Relaxed structures: Cmcm InVO4(010) on P63/mmc WSe2(0001)

1 cell of InVO4(010) on 4 of WSe2(0001), with [100] along [1-100]; the film is strained by −0.3% and −0.6% in the plane and +1.0% along its normal. The learned potential PET-MAD placed the film on the substrate, for up to three pairs of terminations. DFT then relaxed up to 6 Å on each side of the interface, with the rest of the substrate held and the rest of the film rigid, and the same atoms of each slab alone.

The strained slab of Cmcm InVO4(010) alone (10 In, 40 O and 10 V atoms), relaxed in r2SCAN+rVV10:
60
Lattice="0 5.7146 0 -6.5986 0 0 0 0 34.56" pbc="T T F"
O -1.529 4.818 6.606
O -4.088 5.536 7.16
V -2.689 4.721 7.685
O -2.732 2.912 8.275
In -4.233 1.44 8.653
O -5.916 3.037 8.843
O -2.328 0.185 8.976
O -6.019 0.328 9.033
In -1.011 1.785 8.978
V -5.958 4.5 9.902
O -3.974 1.686 10.786
O -0.688 4.437 10.889
O -4.607 4.521 10.863
O -1.234 1.743 11.069
V -2.7 1.675 11.844
O -2.724 0.203 12.82
O -2.754 3.136 12.822
In -4.388 4.526 13.01
In -1.09 4.528 13.012
O -6.022 0.201 13.203
O -6.055 3.136 13.201
V -6.04 1.669 14.193
O -4.086 4.471 15.125
O -1.393 4.579 15.127
O -0.787 1.611 15.162
O -4.694 1.727 15.161
V -2.74 4.527 16.093
O -2.754 0.279 17.087
O -2.724 3.06 17.086
In -4.388 1.668 17.275
In -1.09 1.671 17.277
O -6.055 0.279 17.466
O -6.022 3.058 17.468
V -6.04 4.526 18.459
O -4.086 1.613 19.391
O -1.393 1.722 19.392
O -0.787 4.468 19.428
O -4.694 4.585 19.426
V -2.74 1.67 20.358
O -2.724 0.203 21.351
O -2.754 3.136 21.353
In -4.388 4.526 21.541
In -1.09 4.528 21.543
O -6.022 0.201 21.734
O -6.055 3.136 21.732
V -6.039 1.669 22.697
O -4.653 1.68 23.602
O -0.827 1.661 23.602
O -4.074 4.528 23.702
O -1.405 4.524 23.702
V -2.74 4.523 24.684
O -2.739 0.321 25.659
In -4.43 1.663 25.713
In -1.052 1.665 25.712
O -2.741 3.008 25.656
O -6.041 0.346 26.012
O -6.04 2.977 26.031
V -6.047 4.525 27.071
O -4.718 4.533 27.981
O -0.795 4.528 27.954
